Relaxed crystal structures

Ba10Bi7Nb3O30 (P-1), relaxed in r2SCAN+rVV10:
{"group": "P-1", "cell": {"a": 6.094, "b": 10.488, "c": 13.669, "alpha": 74.95, "beta": 76.42, "gamma": 73.24}, "sites": [["Ba", "2i", 0.0012, 0.2492, 0.7431], ["Ba", "2i", 0.2049, 0.1483, 0.4526], ["Ba", "2i", 0.1997, 0.6531, 0.9457], ["Ba", "2i", 0.3973, 0.0486, 0.153], ["Ba", "2i", 0.4047, 0.5517, 0.6485], ["Bi", "1a", 0, 0, 0], ["Bi", "2i", 0.198, 0.3997, 0.2034], ["Bi", "2i", 0.397, 0.8014, 0.4033], ["Bi", "2i", 0.3993, 0.3006, 0.9], ["Nb", "1g", 0, 0.5, 0.5], ["Nb", "2i", 0.1986, 0.8999, 0.6994], ["O", "2i", 0.0052, 0.2232, 0.2844], ["O", "2i", 0.0489, 0.9426, 0.3551], ["O", "2i", 0.0779, 0.9277, 0.8421], ["O", "2i", 0.1249, 0.4792, 0.3545], ["O", "2i", 0.1461, 0.4724, 0.842], ["O", "2i", 0.1698, 0.1748, 0.919], ["O", "2i", 0.1953, 0.6301, 0.4832], ["O", "2i", 0.27, 0.3259, 0.0529], ["O", "2i", 0.2575, 0.3446, 0.5476], ["O", "2i", 0.3271, 0.8737, 0.5536], ["O", "2i", 0.3462, 0.8707, 0.0426], ["O", "2i", 0.3767, 0.5687, 0.1205], ["O", "2i", 0.4053, 0.0283, 0.6757], ["O", "2i", 0.4519, 0.7436, 0.7481], ["O", "2i", 0.469, 0.7306, 0.2509]]}

SrBi2Nb2O9 (Cmc21), relaxed in r2SCAN+rVV10:
{"group": "Cmc2_1", "cell": {"a": 24.743, "b": 5.546, "c": 5.546}, "sites": [["Sr", "4a", 0, 0.2489, 0], ["Bi", "8b", 0.1996, 0.2215, 0.0609], ["Nb", "8b", 0.0846, 0.251, 0.4942], ["O", "4a", 0, 0.2971, 0.4649], ["O", "8b", 0.0685, 0.0219, 0.7416], ["O", "8b", 0.0858, 0.4689, 0.1928], ["O", "8b", 0.1585, 0.1857, 0.4629], ["O", "8b", 0.2492, 0.4847, 0.2744]]}

LiBi4Nb3O14 (C2/c), relaxed in r2SCAN+rVV10:
{"group": "C2/c", "cell": {"a": 13.038, "b": 7.661, "c": 12.121, "beta": 101.74}, "sites": [["Li", "4e", 0, 0.032, 0.25], ["Bi", "8f", 0.1167, 0.1094, 0.0066], ["Bi", "8f", 0.1163, 0.3587, 0.4764], ["Nb", "4e", 0, 0.6332, 0.25], ["Nb", "8f", 0.2488, 0.1238, 0.7599], ["O", "8f", 0.0035, 0.3555, 0.9154], ["O", "8f", 0.0174, 0.0917, 0.41], ["O", "8f", 0.1073, 0.1663, 0.781], ["O", "8f", 0.1112, 0.4658, 0.2699], ["O", "8f", 0.2023, 0.1482, 0.5873], ["O", "8f", 0.2035, 0.145, 0.2174], ["O", "8f", 0.2089, 0.4447, 0.0868]]}

Bi3TiNbO9 (P21), relaxed in r2SCAN+rVV10:
{"group": "P2_1", "cell": {"a": 5.368, "b": 5.411, "c": 12.838, "beta": 101.64}, "sites": [["Bi", "2a", 0.0268, 0, 0.1014], ["Bi", "2a", 0.2589, 0.9892, 0.4995], ["Bi", "2a", 0.4341, 0.9893, 0.8984], ["Ti", "2a", 0.3348, 0.5384, 0.6771], ["Nb", "2a", 0.1648, 0.5402, 0.3227], ["O", "2a", 0.037, 0.5399, 0.1782], ["O", "2a", 0.0284, 0.7722, 0.6334], ["O", "2a", 0.1018, 0.2738, 0.6348], ["O", "2a", 0.2448, 0.7609, 0.0009], ["O", "2a", 0.2563, 0.2616, 0.0004], ["O", "2a", 0.3255, 0.5791, 0.4993], ["O", "2a", 0.3467, 0.5536, 0.8168], ["O", "2a", 0.3617, 0.863, 0.3283], ["O", "2a", 0.4749, 0.3606, 0.3291]]}

CaBi2Nb2O9 (Cmc21), relaxed in r2SCAN+rVV10:
{"group": "Cmc2_1", "cell": {"a": 24.714, "b": 5.431, "c": 5.484}, "sites": [["Ca", "4a", 0, 0.2426, 0.01], ["Bi", "8b", 0.1987, 0.225, 0.0343], ["Nb", "8b", 0.0825, 0.2563, 0.4789], ["O", "4a", 0, 0.331, 0.4302], ["O", "8b", 0.0621, 0.0429, 0.7409], ["O", "8b", 0.0873, 0.4401, 0.1472], ["O", "8b", 0.1559, 0.177, 0.4541], ["O", "8b", 0.2499, 0.4884, 0.259]]}

BiTiNbO6 (P1), relaxed in r2SCAN+rVV10:
{"group": "P1", "cell": {"a": 5.266, "b": 6.91, "c": 7.548, "alpha": 67.9, "beta": 69.99, "gamma": 81.69}, "sites": [["Bi", "1a", 0, 0, 0], ["Bi", "1a", 0.4604, 0.9865, 0.5024], ["Ti", "1a", 0.0081, 0.3547, 0.2365], ["Ti", "1a", 0.5223, 0.3641, 0.7196], ["Nb", "1a", 0.4306, 0.5998, 0.2802], ["Nb", "1a", 0.9264, 0.5887, 0.7958], ["O", "1a", 0.008, 0.8503, 0.779], ["O", "1a", 0.1528, 0.6581, 0.1639], ["O", "1a", 0.1955, 0.3745, 0.9468], ["O", "1a", 0.2433, 0.5789, 0.5645], ["O", "1a", 0.2829, 0.2933, 0.3496], ["O", "1a", 0.4189, 0.1094, 0.7385], ["O", "1a", 0.5622, 0.8665, 0.1846], ["O", "1a", 0.642, 0.6591, 0.6898], ["O", "1a", 0.7062, 0.4287, 0.437], ["O", "1a", 0.7322, 0.5146, 0.0828], ["O", "1a", 0.797, 0.2866, 0.8267], ["O", "1a", 0.8777, 0.0938, 0.3192]]}

BiTiNbO6 (Pna21), relaxed in r2SCAN+rVV10:
{"group": "Pna2_1", "cell": {"a": 11.025, "b": 5.318, "c": 7.486}, "sites": [["Bi", "4a", 0.4602, 0.0525, 0.265], ["Ti", "4a", 0.36, 0.5332, 0.5217], ["Nb", "4a", 0.3516, 0.5382, 1.0091], ["O", "4a", 0.2905, 0.8683, 0.4522], ["O", "4a", 0.2857, 0.8735, 0.073], ["O", "4a", 0.5265, 0.7305, 0.4754], ["O", "4a", 0.5267, 0.734, 0.0508], ["O", "4a", 0.6208, 0.3359, 0.2616], ["O", "4a", 0.3561, 0.4467, 0.2645]]}

Ba2BiNbO6 (R-3), relaxed in r2SCAN+rVV10:
{"group": "R-3", "cell": {"a": 6.079, "c": 14.641}, "sites": [["Ba", "6c", 0, 0, 0.2511], ["Bi", "3a", 0, 0, 0], ["Nb", "3b", 0, 0, 0.5], ["O", "18f", 0.0296, 0.4602, 0.2448]]}

Ba2BiNbO6 (C2/m), relaxed in r2SCAN+rVV10:
{"group": "I2/m", "cell": {"a": 6.097, "b": 6.02, "c": 8.506, "beta": 90.47}, "sites": [["Ba", "4i", 0.5046, 0, 0.2489], ["Bi", "2a", 0, 0, 0], ["Nb", "2c", 0, 0, 0.5], ["O", "4i", 0.0658, 0, 0.2708], ["O", "8j", 0.2723, 0.2671, 0.9642]]}

Ba3Bi2NbO9 (C2/m), relaxed in r2SCAN+rVV10:
{"group": "I2/m", "cell": {"a": 18.335, "b": 6.045, "c": 8.619, "beta": 90.74}, "sites": [["Ba", "4i", 0.1674, 0, 0.2489], ["Ba", "4i", 0.5025, 0, 0.2526], ["Ba", "4i", 0.8359, 0, 0.2441], ["Bi", "2a", 0, 0, 0], ["Bi", "4i", 0.3314, 0, 0.0102], ["Bi", "2c", 0, 0, 0.5], ["Nb", "4i", 0.3321, 0, 0.499], ["O", "4i", 0.0189, 0, 0.259], ["O", "4i", 0.3561, 0, 0.2592], ["O", "4i", 0.6922, 0, 0.2854], ["O", "8j", 0.0908, 0.2688, 0.9708], ["O", "8j", 0.4187, 0.2564, 0.9636], ["O", "8j", 0.7588, 0.2664, 0.9512]]}
